Relaxed structures: β-Al0.25Ga1.75O3/β-Al0.75In0.5Ga0.75O3 on β-Al1.25In0.5Ga0.25O3(010)

Each layer is strained to the substrate's lattice, and an alloy is one ordered cell. In a superlattice, the layers' middles were held while the interfaces relaxed.

A superlattice of the two layers (Al14Ga35In7O84), relaxed in r2SCAN:
140
Lattice="5.796 0 0 -2.7729 12.0234 0 0 0 21.3749" pbc="T T T"
Al 2.979 4.03 0.048
In 0.001 7.947 0.016
Ga 1.391 1.899 1.446
O 4.319 0.086 1.46
O 1.64 3.905 1.483
O 4.148 4.04 1.523
Ga 0.007 4.839 1.506
Ga 2.949 6.989 1.517
Ga 1.69 10.174 1.455
O -1.26 12.001 1.485
O -1.313 7.977 1.631
O 1.467 8.126 1.578
Ga 4.372 1.105 2.986
O 0.187 2.002 2.976
O 2.813 2.143 3.001
Al 3.004 4.07 3.024
O 0.094 5.939 2.982
O 2.879 5.941 3.016
Ga 0.004 7.91 3.035
O 0.24 9.939 2.988
O 2.851 10.114 2.99
Ga -1.319 10.96 2.996
O 4.304 0.052 4.5
Ga 1.411 1.942 4.5
O 1.655 3.947 4.5
O 4.176 4.064 4.5
Ga 0.027 4.892 4.5
Ga 2.967 7.036 4.5
O -1.23 7.951 4.5
O 1.408 8.08 4.5
Ga 1.635 10.11 4.5
O -1.264 12.016 4.5
Ga 4.373 1.108 6.001
O 0.184 2.005 6.001
O 2.819 2.156 6.001
Al 3.015 4.102 6.001
O 0.1 5.95 6.001
O 2.907 5.975 6.001
Ga -0.005 7.895 6.001
O 0.23 9.928 6.001
O 2.855 10.068 6.001
Ga -1.334 10.957 6.001
O 4.313 0.073 7.521
Ga 1.399 1.911 7.529
O 1.647 3.934 7.5
O 4.181 4.058 7.47
Ga 0.025 4.902 7.505
Ga 2.964 7.026 7.507
O -1.238 7.95 7.479
O 1.417 8.092 7.492
Ga 1.644 10.146 7.515
O -1.257 12.006 7.498
Al 2.997 4.044 8.929
Ga 0.016 7.948 8.945
O 2.799 2.106 9.026
O 2.887 5.949 9.01
O 0.121 5.982 9
O 0.245 9.968 9.004
O 2.855 10.127 9.029
Ga -1.32 10.981 9.022
Ga 4.376 1.102 9.056
O 0.227 1.913 9.081
O 4.248 4.004 10.3
O 1.574 3.804 10.402
O -1.265 8.02 10.371
O 1.464 8.162 10.419
Ga 0.048 4.859 10.453
Ga 2.975 7.085 10.457
O -1.263 12.022 10.53
O 4.326 0.098 10.601
Al 1.381 1.852 10.575
Ga 1.688 10.197 10.567
O 2.767 1.905 12.033
In 3.012 4.063 11.99
In 0.034 7.932 12.007
Al 4.364 1.041 12.103
O 0.175 1.839 12.077
O 0.111 5.792 12.051
O 2.903 6.188 12.07
O 0.312 10.103 12.114
O 2.857 10.161 12.136
Ga -1.314 11.023 12.077
O 4.33 0.102 13.614
Al 1.304 1.798 13.636
O 1.512 3.704 13.595
O 4.324 3.896 13.59
Ga 0.058 4.834 13.616
Ga 2.973 7.18 13.617
O -1.286 8.105 13.597
O 1.516 8.298 13.598
Al 1.681 10.257 13.631
O -1.283 12.01 13.616
Al 4.338 0.994 15.161
O 0.153 1.775 15.161
O 2.743 1.855 15.161
In 2.967 4.004 15.161
O 0.151 5.849 15.161
O 2.898 6.167 15.161
In 0.069 7.997 15.161
O 0.333 10.154 15.161
O 2.809 10.223 15.161
Ga -1.327 11.01 15.161
O 4.324 0.104 16.715
Al 1.29 1.765 16.715
O 1.484 3.693 16.715
O 4.325 3.922 16.715
Ga 0.054 4.855 16.715
Ga 2.979 7.168 16.715
O -1.296 8.121 16.715
O 1.538 8.315 16.715
Al 1.695 10.283 16.715
O -1.296 11.981 16.715
Al 4.354 1.019 18.239
O 2.847 6.153 18.24
O 2.823 10.209 18.244
O 0.157 1.833 18.258
O 2.755 1.886 18.279
In 2.996 4.036 18.316
O 0.078 5.788 18.299
In 0.054 7.942 18.281
O 0.33 10.122 18.26
Ga -1.317 11.004 18.268
O 4.328 0.066 19.735
O 1.508 0.018 19.794
Al 1.366 1.848 19.765
Ga 2.941 7.069 19.842
O -1.343 8.048 19.817
O 1.518 8.251 19.822
Al 1.683 10.227 19.762
O 1.564 3.775 19.918
Ga 0.019 4.789 19.866
O 4.203 3.977 20.026
Ga 4.363 1.082 21.278
O 0.212 1.905 21.261
O 2.787 2.09 21.319
O 0.103 5.845 21.349
O 2.874 5.971 21.334
O 0.306 10.099 21.273
O 2.85 10.162 21.257
Ga -1.321 11.02 21.309
